Relaxed structures from a DFT study of SiH3SiH2 adsorbed on W(110)

They can include metastable forms and reference structures, such as a clean host or a free molecule. Learned potentials proposed many of the starting structures, and made any amorphous part.

A slab (H5Si2W64), relaxed in rev-vdW-DF2 with the first 32 atoms held:
71
Lattice="10.9878 0 0 -3.6626 10.3594 0 0 0 25" pbc="T T F"
W 0 0 6
W 2.747 0 6
W 5.494 0 6
W 8.241 0 6
W -0.916 2.59 6
W 1.831 2.59 6
W 4.578 2.59 6
W 7.325 2.59 6
W -1.831 5.18 6
W 0.916 5.18 6
W 3.663 5.18 6
W 6.41 5.18 6
W -2.747 7.769 6
W 0 7.769 6
W 2.747 7.769 6
W 5.494 7.769 6
W 0.916 1.295 8.243
W 3.663 1.295 8.243
W 6.41 1.295 8.243
W 9.156 1.295 8.243
W 0 3.885 8.243
W 2.747 3.885 8.243
W 5.494 3.885 8.243
W 8.241 3.885 8.243
W -0.916 6.475 8.243
W 1.831 6.475 8.243
W 4.578 6.475 8.243
W 7.325 6.475 8.243
W -1.831 9.064 8.243
W 0.916 9.064 8.243
W 3.663 9.064 8.243
W 6.41 9.064 8.243
W 2.737 0.009 10.497
W 5.487 0.005 10.494
W 8.233 0.001 10.492
W -0.909 2.579 10.493
W 1.825 2.602 10.483
W 4.577 2.593 10.494
W 7.324 2.593 10.487
W -1.819 5.173 10.498
W 0.928 5.186 10.489
W 3.683 5.196 10.463
W 6.415 5.178 10.486
W -2.743 7.763 10.486
W -0.003 7.773 10.488
W 2.743 7.774 10.494
W 5.497 7.773 10.494
W 7.317 10.338 10.464
W 9.135 1.29 12.639
W 4.568 6.46 12.647
W 6.404 9.059 12.64
W 0.906 1.252 12.691
W 3.677 1.302 12.684
W 6.397 1.296 12.663
W -0.052 3.924 12.741
W 2.783 3.915 12.66
W 5.503 3.877 12.665
W 8.231 3.884 12.668
W -0.923 6.492 12.668
W 1.824 6.487 12.657
W 7.324 6.468 12.655
W -1.823 9.046 12.659
W 0.909 9.08 12.663
W 3.657 9.058 12.664
H 0.854 1.329 14.544
Si 1.483 2.922 14.562
H -0.058 3.788 14.587
Si 1.828 2.993 16.88
H 3.031 2.168 17.193
H 2.063 4.412 17.272
H 0.642 2.452 17.609

A slab (H5Si2W64), relaxed in rev-vdW-DF2 with the first 32 atoms held:
71
Lattice="10.9878 0 0 -3.6626 10.3594 0 0 0 25" pbc="T T F"
W 0 0 6
W 2.747 0 6
W 5.494 0 6
W 8.241 0 6
W -0.916 2.59 6
W 1.831 2.59 6
W 4.578 2.59 6
W 7.325 2.59 6
W -1.831 5.18 6
W 0.916 5.18 6
W 3.663 5.18 6
W 6.41 5.18 6
W -2.747 7.769 6
W 0 7.769 6
W 2.747 7.769 6
W 5.494 7.769 6
W 0.916 1.295 8.243
W 3.663 1.295 8.243
W 6.41 1.295 8.243
W 9.156 1.295 8.243
W 0 3.885 8.243
W 2.747 3.885 8.243
W 5.494 3.885 8.243
W 8.241 3.885 8.243
W -0.916 6.475 8.243
W 1.831 6.475 8.243
W 4.578 6.475 8.243
W 7.325 6.475 8.243
W -1.831 9.064 8.243
W 0.916 9.064 8.243
W 3.663 9.064 8.243
W 6.41 9.064 8.243
W 2.737 0.008 10.497
W 5.482 0.004 10.488
W -0.912 2.59 10.497
W 1.82 2.599 10.478
W 4.57 2.597 10.491
W 7.329 2.581 10.488
W -1.815 5.184 10.491
W 0.941 5.187 10.483
W 3.679 5.191 10.471
W 6.424 5.171 10.496
W -2.745 7.77 10.485
W -0.004 7.775 10.487
W 2.741 7.777 10.496
W 5.497 7.763 10.495
W 4.563 10.344 10.471
W 7.303 10.351 10.48
W 6.392 1.304 12.646
W 1.817 6.489 12.645
W 4.578 6.475 12.646
W 3.656 9.056 12.645
W 0.949 1.25 12.711
W 3.696 1.284 12.66
W 9.142 1.262 12.701
W -0.011 3.926 12.735
W 2.772 3.901 12.716
W 5.516 3.884 12.662
W 8.216 3.913 12.72
W -0.928 6.484 12.66
W 7.329 6.478 12.663
W -1.834 9.049 12.662
W 6.408 9.049 12.651
W 0.905 9.07 12.663
H 1.117 1.181 14.538
H 9.374 1.213 14.534
H 2.985 3.837 14.521
Si 1.461 2.909 14.6
Si 9.576 2.909 14.614
H 1.548 2.855 16.087
H 9.601 2.88 16.111

A slab (H5Si2W64), relaxed in rev-vdW-DF2 with the first 32 atoms held:
71
Lattice="10.9878 0 0 -3.6626 10.3594 0 0 0 25" pbc="T T F"
W 0 0 6
W 2.747 0 6
W 5.494 0 6
W 8.241 0 6
W -0.916 2.59 6
W 1.831 2.59 6
W 4.578 2.59 6
W 7.325 2.59 6
W -1.831 5.18 6
W 0.916 5.18 6
W 3.663 5.18 6
W 6.41 5.18 6
W -2.747 7.769 6
W 0 7.769 6
W 2.747 7.769 6
W 5.494 7.769 6
W 0.916 1.295 8.243
W 3.663 1.295 8.243
W 6.41 1.295 8.243
W 9.156 1.295 8.243
W 0 3.885 8.243
W 2.747 3.885 8.243
W 5.494 3.885 8.243
W 8.241 3.885 8.243
W -0.916 6.475 8.243
W 1.831 6.475 8.243
W 4.578 6.475 8.243
W 7.325 6.475 8.243
W -1.831 9.064 8.243
W 0.916 9.064 8.243
W 3.663 9.064 8.243
W 6.41 9.064 8.243
W 0.001 0 10.485
W 8.236 0.008 10.496
W -0.907 2.588 10.492
W 1.84 2.583 10.489
W 4.584 2.585 10.498
W 7.335 2.607 10.47
W -1.831 5.18 10.496
W 0.92 5.172 10.493
W 3.663 5.179 10.485
W 6.404 5.186 10.491
W -0.013 7.755 10.47
W 2.738 7.771 10.496
W 5.483 7.777 10.492
W 8.233 7.772 10.491
W -0.909 10.355 10.498
W 1.836 10.356 10.464
W 9.179 1.292 12.647
W 8.247 3.894 12.645
W -0.922 6.466 12.646
W 1.841 6.454 12.647
W 0.93 1.286 12.661
W 3.649 1.304 12.678
W 6.425 1.335 12.708
W 0.006 3.88 12.657
W 2.76 3.874 12.661
W 5.488 3.907 12.654
W 4.569 6.483 12.665
W 7.317 6.48 12.658
W 0.883 9.036 12.707
W -1.855 9.062 12.655
W 3.679 9.053 12.71
W 6.398 9.07 12.665
H 6.437 1.473 14.517
H 0.753 8.983 14.516
Si 2.087 10.178 14.587
Si 2.089 10.169 16.924
H 7.024 0.421 17.405
H 4.592 0.599 17.436
H 1.98 8.759 17.395
